Relaxed crystal structures

LiAlO2 (Pna21), relaxed in r2SCAN:
{"group": "Pna2_1", "cell": {"a": 5.259, "b": 6.259, "c": 4.886}, "sites": [["Al", "4a", 0.0792, 0.1262, 0], ["Li", "4a", 0.4176, 0.1241, 0.4927], ["O", "4a", 0.4006, 0.1471, 0.9011], ["O", "4a", 0.0615, 0.1048, 0.3603]]}
